Relaxed surfaces of Ni3Ge2Si (P21/c)

Miller indices refer to the conventional cell with roughly a = 10.2 Å, b = 5.3 Å, c = 6.7 Å, beta = 120.5°. A slab's termination, or an adsorbate's site, needn't be the most stable one. Unless it was free, the lattice is the bulk crystal's, which may come from another functional.

A (100) slab (8 Ge, 12 Ni and 4 Si atoms), relaxed in r2SCAN:
24
Lattice="5.258 0 0 0 6.6725 0 0 0 21.8396" pbc="T T F"
Ge 0.942 2.224 7.087
Ge 1.687 5.56 7.087
Ni 0.05 0.232 8.074
Ni 2.579 3.568 8.074
Ni 2.514 0.892 8.299
Ni 0.115 4.228 8.299
Ge 4.286 2.236 8.907
Ge 3.601 5.572 8.907
Si 0.996 0.762 10.045
Si 1.633 4.098 10.045
Ni 2.649 2.139 10.777
Ni 5.238 5.475 10.777
Ni 0.02 2.705 11.063
Ni 2.609 6.041 11.063
Si 4.262 0.746 11.795
Si 3.625 4.082 11.795
Ge 1.657 2.608 12.933
Ge 0.972 5.945 12.933
Ni 2.744 0.616 13.541
Ni 5.143 3.952 13.541
Ni 5.208 1.276 13.766
Ni 2.679 4.612 13.766
Ge 3.571 2.62 14.752
Ge 4.316 5.956 14.752

A (100) slab with H added as an adsorbate (16 Ge, 1 H, 24 Ni and 8 Si atoms), relaxed in r2SCAN with the first 24 atoms held:
49
Lattice="5.258 6.6725 0 -5.258 6.6725 0 0 0 21.8396" pbc="T T F"
Ge 0.942 2.224 5.837
Ge -3.571 5.56 5.837
Ge 1.687 5.56 5.837
Ge 0.942 8.896 5.837
Ni 0.05 0.232 6.824
Ni -2.679 3.568 6.824
Ni 2.579 3.568 6.824
Ni 0.05 6.904 6.824
Ni 0.115 4.228 7.049
Ni -2.744 7.564 7.049
Ni 2.514 7.564 7.049
Ni 0.115 10.9 7.049
Ge -0.972 2.236 7.657
Ge -1.657 5.572 7.657
Ge 3.601 5.572 7.657
Ge -0.972 8.908 7.657
Si 1.633 4.098 8.795
Si -4.262 7.434 8.795
Si 0.996 7.434 8.795
Si 1.633 10.77 8.795
Ni -0.02 5.475 9.527
Ni -2.609 8.811 9.527
Ni 2.649 8.811 9.527
Ni -0.02 12.148 9.527
Ni 0.016 2.702 9.81
Ni -2.655 6.035 9.82
Ni 2.609 6.04 9.819
Ni 0.024 9.377 9.808
Si -0.991 7.412 10.532
Si 4.263 7.421 10.548
Si -1.628 10.757 10.521
Si -1.63 4.078 10.554
Ge 1.656 2.614 11.705
Ge -4.3 5.937 11.695
Ge 0.948 5.953 11.689
Ge 1.643 9.29 11.691
Ni -0.117 3.952 12.301
Ni -2.52 7.288 12.269
Ni 2.734 7.29 12.282
Ni -0.133 10.636 12.33
Ni -0.05 1.273 12.518
Ni -2.58 4.615 12.524
Ni 2.682 4.633 12.473
Ni -0.051 7.937 12.51
Ge -1.69 2.615 13.505
Ge -0.96 5.973 13.52
Ge 4.303 5.962 13.512
Ge -1.662 9.264 13.484
H -2.17 9.313 14.932

A (100) slab with H added as an adsorbate (16 Ge, 1 H, 24 Ni and 8 Si atoms), relaxed in r2SCAN with the first 24 atoms held:
49
Lattice="5.258 6.6725 0 -5.258 6.6725 0 0 0 21.8396" pbc="T T F"
Ge 0.942 2.224 5.837
Ge -3.571 5.56 5.837
Ge 1.687 5.56 5.837
Ge 0.942 8.896 5.837
Ni 0.05 0.232 6.824
Ni -2.679 3.568 6.824
Ni 2.579 3.568 6.824
Ni 0.05 6.904 6.824
Ni 0.115 4.228 7.049
Ni -2.744 7.564 7.049
Ni 2.514 7.564 7.049
Ni 0.115 10.9 7.049
Ge -0.972 2.236 7.657
Ge -1.657 5.572 7.657
Ge 3.601 5.572 7.657
Ge -0.972 8.908 7.657
Si 1.633 4.098 8.795
Si -4.262 7.434 8.795
Si 0.996 7.434 8.795
Si 1.633 10.77 8.795
Ni -0.02 5.475 9.527
Ni -2.609 8.811 9.527
Ni 2.649 8.811 9.527
Ni -0.02 12.148 9.527
Ni 0.022 2.697 9.825
Ni -2.648 6.037 9.819
Ni 2.613 6.032 9.807
Ni 0.022 9.361 9.826
Si 4.256 7.417 10.546
Si -1.632 10.745 10.548
Si -1.623 4.091 10.579
Si -1.013 7.409 10.587
Ge 1.672 2.554 11.699
Ge -4.293 5.912 11.65
Ge 0.988 5.924 11.653
Ge 1.673 9.283 11.711
Ni -0.08 3.933 12.307
Ni 2.749 7.276 12.291
Ni -0.121 10.6 12.294
Ni -2.525 7.234 12.385
Ni -0.047 1.24 12.518
Ni 2.673 4.572 12.521
Ni -0.031 7.914 12.535
Ni -2.551 4.638 12.581
Ge -1.65 2.621 13.508
Ge 4.304 5.925 13.499
H -2.594 5.992 13.531
Ge -1.674 9.245 13.516
Ge -0.68 5.883 13.718

A (100) slab with O added as an adsorbate (16 Ge, 24 Ni, 1 O and 8 Si atoms), relaxed in r2SCAN with the first 24 atoms held:
49
Lattice="5.258 6.6725 0 -5.258 6.6725 0 0 0 21.8396" pbc="T T F"
Ge 0.942 2.224 5.837
Ge -3.571 5.56 5.837
Ge 1.687 5.56 5.837
Ge 0.942 8.896 5.837
Ni 0.05 0.232 6.824
Ni -2.679 3.568 6.824
Ni 2.579 3.568 6.824
Ni 0.05 6.904 6.824
Ni 0.115 4.228 7.049
Ni -2.744 7.564 7.049
Ni 2.514 7.564 7.049
Ni 0.115 10.9 7.049
Ge -0.972 2.236 7.657
Ge -1.657 5.572 7.657
Ge 3.601 5.572 7.657
Ge -0.972 8.908 7.657
Si 1.633 4.098 8.795
Si -4.262 7.434 8.795
Si 0.996 7.434 8.795
Si 1.633 10.77 8.795
Ni -0.02 5.475 9.527
Ni -2.609 8.811 9.527
Ni 2.649 8.811 9.527
Ni -0.02 12.148 9.527
Ni 0.023 2.702 9.83
Ni 2.612 6.037 9.796
Ni -2.631 6.05 9.797
Ni 0.024 9.364 9.814
Si 4.254 7.421 10.545
Si -1.633 10.747 10.535
Si -1.622 4.085 10.6
Si -1.017 7.428 10.61
Ge -4.262 5.936 11.623
Ge 1.678 2.594 11.708
Ge 0.967 5.925 11.657
Ge 1.68 9.276 11.689
Ni -0.095 10.631 12.244
Ni 2.755 7.267 12.283
Ni -0.084 3.947 12.398
Ni -2.522 7.305 12.415
Ni -0.018 1.242 12.498
Ni 2.693 4.607 12.502
Ni -2.577 4.56 12.575
Ni -0.02 7.925 12.563
Ge -1.643 2.55 13.504
Ge 4.35 5.929 13.484
Ge -1.623 9.329 13.506
O -2.407 5.97 13.842
Ge -0.595 5.935 13.887

A (100) slab with O added as an adsorbate (16 Ge, 24 Ni, 1 O and 8 Si atoms), relaxed in r2SCAN with the first 24 atoms held:
49
Lattice="5.258 6.6725 0 -5.258 6.6725 0 0 0 21.8396" pbc="T T F"
Ge 0.942 2.224 5.837
Ge -3.571 5.56 5.837
Ge 1.687 5.56 5.837
Ge 0.942 8.896 5.837
Ni 0.05 0.232 6.824
Ni -2.679 3.568 6.824
Ni 2.579 3.568 6.824
Ni 0.05 6.904 6.824
Ni 0.115 4.228 7.049
Ni -2.744 7.564 7.049
Ni 2.514 7.564 7.049
Ni 0.115 10.9 7.049
Ge -0.972 2.236 7.657
Ge -1.657 5.572 7.657
Ge 3.601 5.572 7.657
Ge -0.972 8.908 7.657
Si 1.633 4.098 8.795
Si -4.262 7.434 8.795
Si 0.996 7.434 8.795
Si 1.633 10.77 8.795
Ni -0.02 5.475 9.527
Ni -2.609 8.811 9.527
Ni 2.649 8.811 9.527
Ni -0.02 12.148 9.527
Ni 0.013 2.703 9.79
Ni -2.643 6.047 9.802
Ni 2.607 6.051 9.809
Ni 0.01 9.38 9.814
Si -1.638 4.079 10.532
Si 4.262 7.423 10.546
Si -0.99 7.415 10.56
Si -1.66 10.761 10.57
Ge 1.658 2.604 11.655
Ge 0.978 5.942 11.709
Ge -4.266 5.962 11.677
Ge 1.656 9.269 11.674
Ni -0.128 3.944 12.248
Ni -0.094 10.644 12.248
Ni -2.507 7.307 12.33
Ni 2.755 7.289 12.308
Ni -0.044 1.284 12.5
Ni -2.581 4.608 12.496
Ni -0.036 7.93 12.548
Ni 2.651 4.593 12.58
Ge -1.679 2.623 13.493
Ge -0.941 5.92 13.499
Ge 4.342 5.935 13.493
Ge -1.582 9.277 13.552
O 2.636 3.662 14.425

A (100) slab (16 Ge, 24 Ni and 8 Si atoms), relaxed in r2SCAN with the first 24 atoms held:
48
Lattice="5.258 6.6725 0 -5.258 6.6725 0 0 0 21.8396" pbc="T T F"
Ge 0.942 2.224 5.837
Ge -3.571 5.56 5.837
Ge 1.687 5.56 5.837
Ge 0.942 8.896 5.837
Ni 0.05 0.232 6.824
Ni -2.679 3.568 6.824
Ni 2.579 3.568 6.824
Ni 0.05 6.904 6.824
Ni 0.115 4.228 7.049
Ni -2.744 7.564 7.049
Ni 2.514 7.564 7.049
Ni 0.115 10.9 7.049
Ge -0.972 2.236 7.657
Ge -1.657 5.572 7.657
Ge 3.601 5.572 7.657
Ge -0.972 8.908 7.657
Si 1.633 4.098 8.795
Si -4.262 7.434 8.795
Si 0.996 7.434 8.795
Si 1.633 10.77 8.795
Ni -0.02 5.475 9.527
Ni -2.609 8.811 9.527
Ni 2.649 8.811 9.527
Ni -0.02 12.148 9.527
Ni 0.019 2.7 9.816
Ni -2.649 6.037 9.815
Ni 2.61 6.036 9.816
Ni 0.019 9.374 9.815
Si -1.63 4.08 10.549
Si -0.997 7.415 10.547
Si 4.259 7.416 10.549
Si -1.632 10.751 10.549
Ge 1.658 2.603 11.688
Ge -4.288 5.939 11.686
Ge 0.97 5.939 11.689
Ge 1.657 9.276 11.687
Ni -0.114 3.946 12.298
Ni -2.516 7.282 12.294
Ni 2.743 7.283 12.297
Ni -0.115 10.618 12.296
Ni -0.05 1.272 12.517
Ni -2.579 4.609 12.517
Ni 2.679 4.608 12.518
Ni -0.051 7.945 12.517
Ge -1.686 2.616 13.506
Ge -0.944 5.952 13.506
Ge 4.315 5.951 13.506
Ge -1.686 9.287 13.507
